Relaxed point defects in RhTaO4 (Pbcn)

Each is one defect in a periodic cell, named by the atoms that it adds and removes. Nearby atoms may have rearranged, and its site needn't be the most stable one. Unless it was free, the lattice is the bulk crystal's, which may come from another functional.

One Rh vacancy (O64Rh15Ta16, charge -3), loosely relaxed in r2SCAN:
95
Lattice="9.2391 5.674 0 9.2391 -5.674 0 0 5.674 -10.1853" pbc="T T T"
Ta 11.547 8.523 -10.181
Ta 6.952 2.757 -10.145
Ta 11.486 2.767 -10.14
Ta 9.238 0.056 -10.005
O 10.326 1.474 -9.382
O 5.875 4.331 -9.401
O 15.081 4.286 -9.43
O 10.531 4.356 -9.405
O 14.881 7.116 -9.399
O 5.671 7.178 -9.412
O 10.262 7.163 -9.412
O 10.527 9.977 -9.353
O 8.084 -0.11 -8.597
O 3.422 2.85 -8.57
O 12.646 2.927 -8.552
O 7.892 3.012 -8.576
O 8.158 5.75 -8.551
O 12.818 5.769 -8.572
O 3.557 5.697 -8.549
O 7.985 8.521 -8.547
Rh 16.113 4.327 -7.665
Rh 4.64 1.543 -7.634
Rh 13.84 1.542 -7.645
Rh 2.367 4.327 -7.62
Rh 6.885 4.431 -7.644
Rh 11.593 4.431 -7.639
Rh 9.24 7.211 -7.639
O 10.392 -0.115 -6.688
O 5.836 2.929 -6.728
O 15.062 2.85 -6.713
O 10.588 3.011 -6.707
O 10.32 5.747 -6.732
O 14.92 5.694 -6.734
O 5.659 5.765 -6.71
O 10.5 8.521 -6.734
O 7.947 -1.378 -5.932
O 12.836 1.438 -5.881
O 3.57 1.499 -5.867
O 8.15 1.468 -5.896
O 3.392 4.278 -5.855
O 7.944 4.348 -5.878
O 12.604 4.326 -5.885
O 8.217 7.158 -5.867
Ta 9.235 0.048 -5.279
Ta 6.99 2.757 -5.135
Ta 11.525 2.751 -5.136
Ta 16.17 2.84 -5.094
Ta 9.251 5.618 -5.079
Ta 13.814 5.673 -5.095
Ta 2.256 2.862 -5.048
Ta 4.656 5.615 -5.043
O 10.235 -1.489 -4.297
O 10.472 1.337 -4.307
O 15.137 1.346 -4.28
O 5.858 1.359 -4.307
O 5.696 4.168 -4.277
O 10.307 4.182 -4.292
O 14.898 4.187 -4.305
O 10.502 7.013 -4.281
O 8.176 -0.079 -3.495
O 8.035 2.812 -3.474
O 12.648 2.81 -3.457
O 7.999 -2.862 -3.444
O 3.529 -0.031 -3.435
O 12.761 -0.026 -3.441
O 3.364 2.803 -3.42
O 8.173 5.659 -3.44
Rh 9.221 -1.513 -2.557
Rh 6.956 1.292 -2.592
Rh 11.539 1.32 -2.564
Rh 2.282 1.291 -2.506
Rh 16.179 1.32 -2.536
Rh 4.621 4.138 -2.547
Rh 13.858 4.132 -2.549
Rh 9.26 4.16 -2.539
O 5.707 -0.028 -1.663
O 10.305 -0.011 -1.658
O 14.955 -0.022 -1.657
O 5.88 2.803 -1.675
O 10.484 2.811 -1.653
O 10.447 -2.862 -1.622
O 15.071 2.81 -1.643
O 10.301 5.598 -1.601
O 8.005 -4.331 -0.793
O 3.581 -1.482 -0.791
O 8.171 -1.487 -0.804
O 12.782 -1.502 -0.817
O 7.971 1.346 -0.817
O 3.377 1.364 -0.79
O 12.577 1.352 -0.821
O 8.244 4.189 -0.8
Ta 13.817 -0.048 -0.057
Ta 4.663 0.009 -0.003
Ta 9.223 -0.045 -0.021
Ta 6.982 2.874 -0.04

One Ta vacancy (O64Rh16Ta15, charge -5), loosely relaxed in r2SCAN:
95
Lattice="9.2391 5.674 0 9.2391 -5.674 0 0 5.674 -10.1853" pbc="T T T"
Ta 7.007 2.647 -10.172
Ta 11.393 2.622 -10.154
Ta 4.73 5.708 -10.115
O 5.936 4.333 -9.376
O 10.54 4.343 -9.419
O 15.116 4.39 -9.408
O 5.71 7.199 -9.393
O 10.28 7.181 -9.429
O 14.808 7.17 -9.4
O 10.511 9.978 -9.304
O 10.256 1.571 -9.231
O 3.375 2.874 -8.557
O 12.66 2.921 -8.584
O 3.541 5.677 -8.553
O 7.988 0.175 -8.502
O 7.986 2.884 -8.497
O 8.181 5.715 -8.528
O 12.778 5.747 -8.541
O 8.06 8.601 -8.528
Rh 13.843 1.528 -7.678
Rh 11.568 4.371 -7.663
Rh 9.152 1.462 -7.626
Rh 4.591 1.56 -7.638
Rh 2.328 4.342 -7.624
Rh 6.933 4.377 -7.627
Rh 16.189 4.449 -7.648
Rh 9.263 7.222 -7.65
O 15.081 2.817 -6.754
O 10.302 -0.014 -6.737
O 5.838 2.901 -6.721
O 10.497 2.855 -6.744
O 5.674 5.702 -6.747
O 10.299 5.71 -6.744
O 14.924 5.732 -6.731
O 10.507 8.539 -6.712
O 7.98 -1.34 -5.886
O 12.805 1.455 -5.913
O 7.971 4.3 -5.853
O 12.628 4.306 -5.909
O 8.225 7.148 -5.893
O 3.567 1.488 -5.848
O 8.116 1.46 -5.844
O 3.355 4.31 -5.837
Ta 16.167 2.825 -5.169
Ta 9.232 0.024 -5.124
Ta 11.564 2.826 -5.14
Ta 9.241 5.634 -5.064
Ta 4.617 5.666 -5.094
Ta 13.856 5.666 -5.094
Ta 2.31 2.832 -5.014
Ta 6.913 2.832 -5.044
O 15.116 1.355 -4.353
O 10.254 -1.481 -4.295
O 5.845 1.36 -4.28
O 10.501 1.365 -4.337
O 5.675 4.212 -4.275
O 10.364 4.206 -4.344
O 14.912 4.179 -4.34
O 10.491 7.006 -4.303
O 7.976 -2.864 -3.476
O 3.548 -0.058 -3.458
O 12.644 2.774 -3.466
O 8.17 5.686 -3.452
O 8.174 -0.036 -3.444
O 12.797 -0.028 -3.443
O 7.987 2.82 -3.444
O 3.403 2.858 -3.434
Rh 11.542 1.301 -2.563
Rh 16.147 1.335 -2.567
Rh 13.888 4.116 -2.551
Rh 9.327 4.214 -2.563
Rh 9.215 -1.545 -2.538
Rh 2.286 1.228 -2.544
Rh 6.909 1.305 -2.527
Rh 4.637 4.149 -2.511
O 10.421 -2.922 -1.661
O 10.294 -0.035 -1.661
O 10.496 2.796 -1.69
O 10.483 5.509 -1.687
O 5.697 -0.068 -1.649
O 14.934 0.002 -1.637
O 5.821 2.757 -1.606
O 15.105 2.804 -1.633
O 8.222 4.109 -0.957
O 7.961 -4.296 -0.887
O 3.669 -1.488 -0.789
O 8.198 -1.5 -0.76
O 12.769 -1.517 -0.797
O 3.36 1.291 -0.784
O 7.936 1.339 -0.772
O 12.54 1.347 -0.816
Ta 13.745 -0.025 -0.074
Ta 9.238 0.005 -0.001
Ta 11.472 3.035 -0.012
Ta 7.085 3.06 -0.032

One Ta vacancy (O64Rh16Ta15, charge -4, atomic moments summing to 0.9 μB), loosely relaxed in r2SCAN:
95
Lattice="9.2391 5.674 0 9.2391 -5.674 0 0 5.674 -10.1853" pbc="T T T"
Ta 11.475 8.699 -10.184
Ta 11.399 2.638 -10.135
Ta 4.72 5.715 -10.115
O 5.93 4.333 -9.386
O 10.536 4.345 -9.419
O 15.13 4.39 -9.411
O 5.713 7.203 -9.404
O 10.279 7.18 -9.423
O 14.828 7.163 -9.401
O 10.507 9.974 -9.306
O 10.256 1.569 -9.233
O 12.664 2.919 -8.577
O 7.963 0.204 -8.459
O 3.381 2.876 -8.546
O 7.989 2.888 -8.504
O 3.547 5.686 -8.54
O 8.174 5.718 -8.531
O 12.785 5.744 -8.536
O 8.05 8.613 -8.529
Rh 13.862 1.537 -7.676
Rh 11.562 4.367 -7.667
Rh 16.201 4.454 -7.652
Rh 9.254 7.226 -7.654
Rh 9.156 1.458 -7.635
Rh 4.605 1.555 -7.642
Rh 2.319 4.348 -7.63
Rh 6.93 4.374 -7.634
O 10.48 2.847 -6.753
O 15.114 2.847 -6.766
O 10.296 5.71 -6.755
O 10.294 -0.006 -6.732
O 5.85 2.897 -6.716
O 5.681 5.705 -6.745
O 14.927 5.727 -6.729
O 10.497 8.539 -6.719
O 7.97 -1.345 -5.882
O 3.575 1.486 -5.856
O 12.814 1.46 -5.916
O 7.965 4.3 -5.857
O 12.62 4.306 -5.909
O 8.22 7.149 -5.891
O 8.132 1.459 -5.84
O 3.357 4.308 -5.843
Ta 9.231 0.009 -5.102
Ta 11.563 2.821 -5.141
Ta 16.168 2.815 -5.136
Ta 9.241 5.635 -5.084
Ta 4.615 5.659 -5.094
Ta 13.855 5.659 -5.093
Ta 2.311 2.829 -5.042
Ta 6.915 2.825 -5.039
O 10.261 -1.489 -4.296
O 15.111 1.349 -4.347
O 5.85 1.352 -4.279
O 10.504 1.359 -4.332
O 5.668 4.201 -4.272
O 10.35 4.201 -4.347
O 14.907 4.173 -4.33
O 10.498 7.003 -4.307
O 7.991 -2.863 -3.47
O 3.542 -0.053 -3.461
O 12.636 2.779 -3.473
O 8.175 5.678 -3.458
O 8.174 -0.037 -3.434
O 12.788 -0.031 -3.446
O 3.374 2.831 -3.424
O 8.006 2.829 -3.436
Rh 11.546 1.303 -2.555
Rh 16.155 1.33 -2.562
Rh 9.323 4.22 -2.553
Rh 9.225 -1.548 -2.532
Rh 2.275 1.224 -2.538
Rh 6.914 1.31 -2.524
Rh 4.617 4.141 -2.513
Rh 13.873 4.123 -2.546
O 10.432 -2.932 -1.661
O 5.689 -0.062 -1.655
O 10.3 -0.036 -1.659
O 14.927 -0.004 -1.652
O 10.494 2.793 -1.685
O 10.508 5.481 -1.726
O 5.818 2.762 -1.614
O 15.1 2.805 -1.646
O 8.222 4.117 -0.955
O 7.963 -4.285 -0.887
O 3.651 -1.476 -0.789
O 8.201 -1.492 -0.766
O 12.767 -1.516 -0.786
O 3.345 1.298 -0.781
O 7.94 1.343 -0.772
O 12.545 1.353 -0.807
Ta 13.754 -0.024 -0.074
Ta 7.078 3.052 -0.05
Ta 7.005 -3.007 -0.001
Ta 9.238 0.009 0

One interstitial O atom (O65Rh16Ta16, charge -2), loosely relaxed in r2SCAN:
97
Lattice="9.2391 5.674 0 9.2391 -5.674 0 0 5.674 -10.1853" pbc="T T T"
Ta 0.315 5.702 -10.135
O 2.313 6.217 -9.921
O 9.807 1.865 -9.428
O 15.174 4.235 -9.383
O 5.896 4.262 -9.43
O 10.62 4.262 -9.418
O 10.249 7.044 -9.389
O 5.631 7.105 -9.428
O 14.835 7.062 -9.381
O 10.479 9.783 -9.309
O 8.244 0.012 -8.554
O 3.317 2.808 -8.517
O 7.82 2.843 -8.468
O 12.568 2.814 -8.537
O 8.208 5.647 -8.541
O 12.837 5.666 -8.529
O 7.97 8.508 -8.523
O 3.859 5.475 -8.307
Rh 16.222 4.381 -7.652
Rh 4.591 1.519 -7.626
Rh 13.888 1.529 -7.627
Rh 9.12 1.579 -7.604
Rh 2.337 4.332 -7.605
Rh 6.883 4.379 -7.638
Rh 11.571 4.352 -7.644
Rh 9.21 7.177 -7.642
O 10.346 0.075 -6.736
O 5.772 2.901 -6.707
O 10.396 2.911 -6.724
O 15.063 2.934 -6.735
O 10.344 5.707 -6.743
O 15.001 5.734 -6.741
O 5.786 5.787 -6.681
O 10.396 8.547 -6.737
O 8.022 -1.279 -5.886
O 3.523 1.552 -5.883
O 12.788 1.571 -5.894
O 3.386 4.405 -5.85
O 7.979 4.381 -5.886
O 12.631 4.393 -5.892
O 8.145 7.229 -5.893
O 8.123 1.535 -5.822
Ta 4.649 0.154 -5.139
Ta 9.264 0.153 -5.116
Ta 13.876 0.18 -5.106
Ta 2.269 2.986 -5.139
Ta 6.885 2.997 -5.092
Ta 11.521 3.001 -5.133
Ta 16.151 3 -5.118
Ta 9.235 5.813 -5.131
O 10.25 -1.42 -4.295
O 5.878 1.425 -4.273
O 10.539 1.423 -4.296
O 15.142 1.452 -4.29
O 5.634 4.286 -4.279
O 10.23 4.25 -4.325
O 14.879 4.27 -4.299
O 10.5 7.093 -4.322
O 3.592 -0.057 -3.485
O 3.351 2.827 -3.487
O 12.559 2.793 -3.462
O 8.182 5.628 -3.461
O 7.966 -2.882 -3.445
O 8.197 -0.067 -3.436
O 12.822 -0.03 -3.436
O 7.93 2.762 -3.441
Rh 2.368 1.303 -2.607
Rh 9.204 4.112 -2.562
Rh 9.236 -1.571 -2.538
Rh 6.913 1.248 -2.516
Rh 11.556 1.283 -2.54
Rh 16.184 1.281 -2.531
Rh 4.608 4.134 -2.529
Rh 13.844 4.115 -2.546
O 10.482 -2.944 -1.668
O 15.042 2.747 -1.651
O 5.923 2.848 -1.66
O 10.313 5.547 -1.745
O 5.694 -0.147 -1.587
O 10.347 -0.084 -1.647
O 14.965 -0.07 -1.636
O 10.432 2.763 -1.647
O 3.746 1.58 -1.141
O 7.97 -4.426 -0.784
O 3.569 -1.605 -0.787
O 8.193 -1.616 -0.785
O 12.772 -1.577 -0.784
O 8.008 1.235 -0.784
O 12.607 1.235 -0.783
O 8.31 4.161 -0.725
Ta 7.04 2.756 -0.074
Ta 11.559 -3.143 -0.034
Ta 6.853 -2.974 -0.021
Ta 9.292 -0.22 -0.008
Ta 13.875 -0.201 -0.023
Ta 4.397 0.025 -0.019
Ta 11.524 2.671 -0.039

One interstitial Rh atom (O64Rh17Ta16, charge +3), loosely relaxed in r2SCAN:
97
Lattice="9.2391 5.674 0 9.2391 -5.674 0 0 5.674 -10.1853" pbc="T T T"
Ta 9.215 5.658 -10.168
Ta 6.904 8.468 -10.169
O 10.03 1.566 -9.549
O 5.879 4.314 -9.388
O 10.537 4.341 -9.404
O 15.115 4.31 -9.398
O 5.655 7.122 -9.368
O 10.255 7.164 -9.393
O 14.876 7.159 -9.424
O 10.517 9.998 -9.403
O 8.13 0.061 -8.589
O 8.003 8.57 -8.556
O 3.388 2.87 -8.549
O 7.907 2.918 -8.539
O 12.632 2.956 -8.491
O 8.154 5.721 -8.536
O 3.536 5.794 -8.479
O 12.8 5.767 -8.547
Rh 9.064 1.565 -7.719
Rh 16.18 4.393 -7.657
Rh 11.546 1.522 -7.641
Rh 4.631 1.555 -7.648
Rh 14.028 1.564 -7.565
Rh 2.307 4.303 -7.642
Rh 6.912 4.393 -7.627
Rh 11.545 4.501 -7.642
Rh 9.226 7.228 -7.637
O 10.317 0.119 -6.805
O 10.459 2.956 -6.792
O 5.854 2.897 -6.728
O 15.187 2.915 -6.745
O 5.719 5.731 -6.695
O 14.937 5.72 -6.748
O 10.291 5.766 -6.736
O 10.469 8.543 -6.735
O 7.975 -1.364 -5.897
O 8.198 1.444 -5.916
O 3.601 1.487 -5.892
O 3.335 4.32 -5.881
O 7.976 4.306 -5.886
O 12.554 4.336 -5.881
O 8.219 7.155 -5.861
O 13.065 1.563 -5.735
Ta 2.322 2.776 -5.086
Ta 6.949 2.786 -5.111
Ta 9.233 5.632 -5.078
Ta 13.876 5.651 -5.115
Ta 9.183 -0.072 -5.032
Ta 11.628 2.817 -4.992
Ta 16.186 2.769 -5.016
Ta 4.624 5.552 -5.001
O 10.524 1.322 -4.37
O 10.301 -1.496 -4.315
O 5.895 1.337 -4.305
O 15.141 1.308 -4.283
O 10.299 4.156 -4.305
O 14.891 4.166 -4.297
O 10.527 6.997 -4.284
O 5.722 4.146 -4.248
O 8.034 2.777 -3.46
O 8.03 -2.858 -3.426
O 3.558 -0.025 -3.44
O 8.147 -0.003 -3.439
O 12.759 -0.043 -3.424
O 3.4 2.792 -3.441
O 12.635 2.828 -3.39
O 8.159 5.64 -3.442
Rh 9.243 -1.51 -2.562
Rh 11.519 1.29 -2.554
Rh 9.232 4.119 -2.565
Rh 2.335 1.291 -2.545
Rh 6.927 1.333 -2.55
Rh 16.166 1.29 -2.549
Rh 4.623 4.119 -2.534
Rh 13.849 4.164 -2.538
O 10.459 -2.844 -1.71
O 5.706 -0.001 -1.662
O 10.294 -0.025 -1.66
O 14.932 -0.033 -1.657
O 10.455 2.791 -1.658
O 15.063 2.817 -1.674
O 10.334 5.632 -1.675
O 5.822 2.776 -1.639
O 8.131 4.151 -0.85
O 7.952 -4.361 -0.815
O 3.553 -1.491 -0.784
O 8.202 -1.503 -0.803
O 12.795 -1.514 -0.793
O 7.955 1.341 -0.794
O 12.564 1.327 -0.814
O 3.329 1.326 -0.728
Ta 6.908 -2.898 -0.083
Ta 11.466 -2.85 -0.108
Ta 4.671 -0.066 -0.067
Ta 9.229 5.559 -0.098
Ta 13.858 -0.033 -0.019
Ta 11.533 2.784 -0.011

One interstitial Rh atom (O64Rh17Ta16, charge +2, atomic moments summing to 1 μB), loosely relaxed in r2SCAN:
97
Lattice="9.2391 5.674 0 9.2391 -5.674 0 0 5.674 -10.1853" pbc="T T T"
Ta 9.215 5.653 -10.178
Ta 6.909 8.469 -10.177
O 10.011 1.556 -9.534
O 5.873 4.311 -9.386
O 10.528 4.346 -9.4
O 15.115 4.307 -9.403
O 5.683 7.113 -9.39
O 10.253 7.166 -9.396
O 14.867 7.154 -9.429
O 10.519 9.998 -9.405
O 8.112 0.042 -8.607
O 3.385 2.876 -8.55
O 7.883 2.923 -8.564
O 12.802 5.771 -8.55
O 8.004 8.573 -8.56
O 12.675 2.968 -8.497
O 8.158 5.724 -8.538
O 3.551 5.801 -8.485
Rh 9.007 1.556 -7.716
Rh 16.178 4.393 -7.66
Rh 11.546 1.546 -7.641
Rh 4.63 1.558 -7.648
Rh 14.085 1.556 -7.568
Rh 2.307 4.316 -7.642
Rh 6.913 4.393 -7.625
Rh 11.545 4.502 -7.642
Rh 9.226 7.231 -7.636
O 10.302 0.126 -6.8
O 10.417 2.968 -6.786
O 5.853 2.899 -6.724
O 15.211 2.922 -6.72
O 5.739 5.715 -6.677
O 14.933 5.724 -6.746
O 10.289 5.77 -6.733
O 10.473 8.549 -6.734
O 7.98 -1.368 -5.9
O 8.17 1.434 -5.895
O 3.603 1.488 -5.889
O 3.333 4.319 -5.879
O 7.974 4.302 -5.881
O 12.564 4.341 -5.885
O 8.228 7.15 -5.856
O 13.084 1.553 -5.75
Ta 2.321 2.774 -5.082
Ta 6.943 2.786 -5.103
Ta 11.622 2.796 -5.057
Ta 9.241 5.617 -5.071
Ta 13.876 5.644 -5.105
Ta 9.191 -0.075 -5.045
Ta 16.195 2.761 -5.012
Ta 4.629 5.554 -5.011
O 10.528 1.32 -4.372
O 10.305 -1.498 -4.308
O 5.885 1.339 -4.296
O 15.142 1.309 -4.28
O 10.308 4.149 -4.313
O 14.899 4.169 -4.295
O 10.523 6.999 -4.281
O 5.718 4.148 -4.237
O 8.036 2.778 -3.458
O 8.044 -2.855 -3.416
O 3.546 -0.015 -3.445
O 8.157 -0.007 -3.44
O 12.761 -0.039 -3.427
O 3.397 2.798 -3.437
O 12.625 2.828 -3.426
O 8.159 5.644 -3.441
Rh 11.526 1.3 -2.561
Rh 9.24 4.123 -2.57
Rh 13.837 4.163 -2.552
Rh 9.256 -1.511 -2.548
Rh 2.328 1.301 -2.539
Rh 6.927 1.328 -2.55
Rh 16.166 1.298 -2.55
Rh 4.615 4.123 -2.528
O 10.469 -2.844 -1.674
O 5.695 -0.005 -1.66
O 10.306 -0.015 -1.655
O 14.933 -0.028 -1.657
O 10.459 2.798 -1.662
O 15.05 2.819 -1.684
O 10.331 5.637 -1.673
O 5.82 2.777 -1.641
O 8.135 4.152 -0.861
O 7.951 -4.359 -0.818
O 3.549 -1.493 -0.791
O 8.194 -1.499 -0.805
O 12.786 -1.521 -0.785
O 7.966 1.344 -0.803
O 12.568 1.33 -0.818
O 3.324 1.324 -0.727
Ta 6.899 -2.905 -0.087
Ta 4.663 -0.068 -0.054
Ta 9.225 5.561 -0.088
Ta 11.471 -2.871 -0.042
Ta 13.849 -0.047 -0.027
Ta 11.534 2.783 -0.014

One interstitial Ta atom (O64Rh16Ta17, charge +5), loosely relaxed in r2SCAN:
97
Lattice="9.2391 5.674 0 9.2391 -5.674 0 0 5.674 -10.1853" pbc="T T T"
Ta 6.907 8.435 -10.178
Ta 9.235 5.652 -10.14
Ta 13.924 5.694 -10.129
O 5.887 4.311 -9.41
O 10.544 4.28 -9.422
O 15.124 4.288 -9.389
O 5.682 7.083 -9.402
O 10.278 7.142 -9.385
O 14.917 7.183 -9.403
O 10.521 9.962 -9.406
O 10.364 1.435 -9.329
O 8.135 0.054 -8.593
O 3.364 2.885 -8.557
O 7.945 2.941 -8.551
O 12.552 2.832 -8.531
O 8.161 5.709 -8.524
O 12.773 5.71 -8.545
O 3.576 5.75 -8.539
O 7.992 8.563 -8.548
Rh 4.604 1.55 -7.655
Rh 9.012 1.553 -7.67
Rh 16.177 4.386 -7.655
Ta 11.54 1.296 -7.648
Rh 14.069 1.553 -7.623
Rh 2.302 4.271 -7.648
Rh 6.903 4.385 -7.634
Rh 11.54 4.421 -7.644
Rh 9.235 7.226 -7.643
O 10.265 0.08 -6.754
O 10.528 2.831 -6.76
O 14.915 5.716 -6.767
O 5.84 2.882 -6.749
O 15.133 2.939 -6.741
O 5.708 5.729 -6.697
O 10.307 5.716 -6.748
O 10.476 8.556 -6.742
O 12.718 1.438 -5.964
O 7.958 -1.358 -5.878
O 8.16 1.411 -5.893
O 3.571 1.469 -5.912
O 3.325 4.294 -5.885
O 7.964 4.293 -5.899
O 12.541 4.286 -5.865
O 8.17 7.182 -5.895
Ta 9.168 5.699 -5.152
Ta 6.936 2.772 -5.13
Ta 13.857 5.657 -5.137
Ta 2.327 2.76 -5.049
Ta 16.144 2.813 -5.027
Ta 4.632 5.55 -5.006
Ta 9.144 -0.092 -4.95
Ta 11.526 2.916 -4.861
O 10.291 -1.515 -4.31
O 5.868 1.34 -4.298
O 10.482 1.33 -4.331
O 15.073 1.338 -4.302
O 5.687 4.15 -4.298
O 10.237 4.2 -4.284
O 14.884 4.186 -4.293
O 10.501 6.979 -4.301
O 7.996 2.802 -3.461
O 8.148 5.627 -3.459
O 8.003 -2.869 -3.441
O 3.546 -0.06 -3.447
O 8.099 -0.013 -3.392
O 12.745 -0.043 -3.442
O 3.408 2.79 -3.444
O 12.664 2.787 -3.373
Rh 9.219 -1.528 -2.568
Rh 2.326 1.263 -2.566
Rh 16.16 1.285 -2.552
Rh 4.644 4.135 -2.555
Rh 9.196 4.133 -2.559
Rh 6.922 1.347 -2.55
Rh 11.515 1.26 -2.537
Rh 13.866 4.147 -2.543
O 10.417 -2.887 -1.734
O 10.296 -0.068 -1.657
O 5.746 -0.017 -1.709
O 10.428 2.791 -1.666
O 15.079 2.81 -1.666
O 10.334 5.629 -1.663
O 14.93 -0.052 -1.647
O 5.839 2.806 -1.648
O 8.013 -4.344 -0.802
O 3.553 -1.517 -0.806
O 8.207 -1.49 -0.817
O 12.849 -1.477 -0.827
O 3.362 1.326 -0.773
O 7.984 1.334 -0.801
O 12.583 1.296 -0.803
O 8.154 4.146 -0.816
Ta 11.564 -2.761 -0.251
Ta 4.703 -0.101 -0.15
Ta 6.951 -2.863 -0.09
Ta 11.523 2.756 -0.072
Ta 9.214 5.539 -0.095

One interstitial Ta atom (O64Rh16Ta17, charge +4, atomic moments summing to 1 μB), loosely relaxed in r2SCAN:
97
Lattice="9.2391 5.674 0 9.2391 -5.674 0 0 5.674 -10.1853" pbc="T T T"
Ta 6.907 8.442 -10.177
Ta 9.234 5.657 -10.142
Ta 13.916 5.695 -10.14
O 5.883 4.307 -9.412
O 10.541 4.279 -9.424
O 15.127 4.297 -9.394
O 5.694 7.084 -9.421
O 10.274 7.137 -9.373
O 14.931 7.17 -9.41
O 10.505 9.961 -9.399
O 10.38 1.431 -9.339
O 8.14 0.072 -8.601
O 3.391 2.834 -8.581
O 7.936 2.968 -8.568
O 12.553 2.828 -8.534
O 3.595 5.749 -8.543
O 8.142 5.702 -8.539
O 12.782 5.694 -8.546
O 7.995 8.556 -8.547
Rh 4.623 1.531 -7.661
Rh 9.011 1.572 -7.665
Rh 16.194 4.397 -7.654
Ta 11.547 1.257 -7.646
Rh 14.075 1.576 -7.628
Rh 2.297 4.28 -7.647
Rh 6.89 4.392 -7.636
Rh 11.542 4.406 -7.646
Rh 9.215 7.203 -7.634
O 10.531 2.826 -6.759
O 14.938 5.71 -6.755
O 10.25 0.081 -6.749
O 5.842 2.878 -6.747
O 15.148 2.976 -6.72
O 5.707 5.746 -6.692
O 10.3 5.696 -6.747
O 10.443 8.499 -6.71
O 7.963 -1.361 -5.877
O 8.151 1.414 -5.877
O 12.701 1.433 -5.949
O 3.571 1.463 -5.921
O 3.339 4.293 -5.894
O 7.96 4.3 -5.896
O 12.544 4.283 -5.865
O 8.15 7.169 -5.885
Ta 2.307 2.772 -5.085
Ta 6.936 2.777 -5.125
Ta 9.173 5.702 -5.148
Ta 13.854 5.662 -5.144
Ta 9.137 -0.087 -4.956
Ta 16.131 2.812 -5.021
Ta 4.627 5.552 -5.014
Ta 11.521 2.905 -4.866
O 10.296 -1.504 -4.313
O 5.862 1.345 -4.298
O 10.466 1.336 -4.324
O 15.062 1.341 -4.294
O 5.685 4.153 -4.299
O 10.238 4.198 -4.281
O 14.88 4.191 -4.282
O 10.509 6.98 -4.297
O 3.396 2.784 -3.455
O 8 2.807 -3.457
O 8.155 5.626 -3.452
O 8.01 -2.863 -3.441
O 3.549 -0.059 -3.45
O 8.095 -0.016 -3.392
O 12.738 -0.043 -3.449
O 12.661 2.792 -3.375
Rh 9.222 -1.525 -2.57
Rh 2.332 1.267 -2.566
Rh 6.921 1.35 -2.552
Rh 16.161 1.29 -2.553
Rh 4.634 4.131 -2.563
Rh 11.511 1.265 -2.539
Rh 9.207 4.131 -2.548
Rh 13.862 4.15 -2.539
O 10.419 -2.883 -1.731
O 10.297 -0.064 -1.656
O 14.927 -0.051 -1.656
O 5.748 -0.018 -1.711
O 5.838 2.809 -1.651
O 10.441 2.785 -1.654
O 15.074 2.812 -1.666
O 10.343 5.629 -1.658
O 8.021 -4.339 -0.811
O 3.547 -1.507 -0.798
O 8.207 -1.487 -0.826
O 12.844 -1.477 -0.829
O 3.377 1.332 -0.78
O 7.987 1.34 -0.807
O 12.576 1.3 -0.808
O 8.157 4.15 -0.813
Ta 11.565 -2.772 -0.244
Ta 6.957 -2.866 -0.09
Ta 4.708 -0.094 -0.146
Ta 9.219 5.543 -0.093
Ta 11.538 2.765 -0.033

O in place of one Rh atom (O65Rh15Ta16, charge -1), loosely relaxed in r2SCAN:
96
Lattice="9.2391 5.674 0 9.2391 -5.674 0 0 5.674 -10.1853" pbc="T T T"
Ta 9.227 5.637 -10.172
Ta 4.658 5.682 -10.161
Ta 11.551 8.529 -10.182
Ta 6.967 2.761 -10.141
Ta 9.207 0.018 -10.037
O 10.364 1.41 -9.531
O 5.876 4.324 -9.399
O 10.549 4.334 -9.412
O 15.088 4.29 -9.427
O 14.873 7.123 -9.412
O 5.653 7.182 -9.392
O 10.269 7.158 -9.41
O 10.505 9.956 -9.368
O 8.093 -0.095 -8.592
O 3.425 2.837 -8.575
O 12.806 5.756 -8.56
O 7.977 8.526 -8.551
O 12.591 2.924 -8.546
O 7.863 2.985 -8.534
O 3.535 5.705 -8.545
O 8.149 5.724 -8.542
Rh 16.117 4.329 -7.661
Rh 11.587 4.438 -7.651
Rh 4.632 1.533 -7.639
Rh 13.811 1.565 -7.643
Rh 2.348 4.313 -7.638
Rh 6.862 4.426 -7.634
Rh 9.233 7.214 -7.648
O 9.838 2.223 -7.305
O 10.371 -0.149 -6.719
O 5.801 2.931 -6.734
O 15.041 2.861 -6.722
O 10.575 3.114 -6.699
O 14.903 5.676 -6.734
O 5.637 5.775 -6.728
O 10.319 5.759 -6.742
O 10.496 8.51 -6.749
O 7.956 -1.392 -5.931
O 7.998 1.366 -5.866
O 3.559 1.494 -5.877
O 12.793 1.498 -5.868
O 3.366 4.29 -5.873
O 7.965 4.313 -5.889
O 12.57 4.308 -5.86
O 8.2 7.149 -5.877
Ta 9.236 0.053 -5.299
Ta 4.592 0.04 -5.091
Ta 6.962 2.759 -5.141
Ta 16.153 2.853 -5.1
Ta 4.638 5.612 -5.06
Ta 9.225 5.645 -5.086
Ta 2.241 2.869 -5.05
Ta 11.705 2.811 -4.877
O 10.477 1.379 -4.369
O 10.212 -1.481 -4.314
O 15.114 1.347 -4.296
O 5.818 1.376 -4.269
O 5.673 4.179 -4.299
O 10.328 4.187 -4.314
O 14.894 4.2 -4.294
O 10.499 7.005 -4.29
O 7.986 -2.876 -3.451
O 8.181 -0.079 -3.489
O 8.022 2.788 -3.487
O 8.158 5.641 -3.451
O 3.537 -0.071 -3.421
O 12.744 -0.058 -3.449
O 3.355 2.791 -3.434
O 12.733 2.767 -3.322
Rh 9.207 -1.522 -2.568
Rh 6.959 1.282 -2.587
Rh 11.509 1.268 -2.557
Rh 16.163 1.308 -2.552
Rh 4.615 4.125 -2.56
Rh 9.251 4.139 -2.571
Rh 2.283 1.266 -2.523
Rh 13.918 4.158 -2.5
O 10.444 -2.866 -1.675
O 10.279 -0.037 -1.677
O 14.936 -0.034 -1.673
O 5.875 2.789 -1.681
O 10.483 2.789 -1.666
O 5.737 -0.03 -1.647
O 15.094 2.799 -1.641
O 10.305 5.563 -1.641
O 7.982 -4.344 -0.804
O 3.598 -1.486 -0.776
O 8.198 -1.502 -0.788
O 12.806 -1.513 -0.824
O 7.969 1.329 -0.806
O 12.535 1.313 -0.818
O 3.411 1.355 -0.826
O 8.234 4.167 -0.829
Ta 13.833 -0.045 -0.059
Ta 6.972 2.863 -0.051
Ta 11.499 -2.924 -0.042
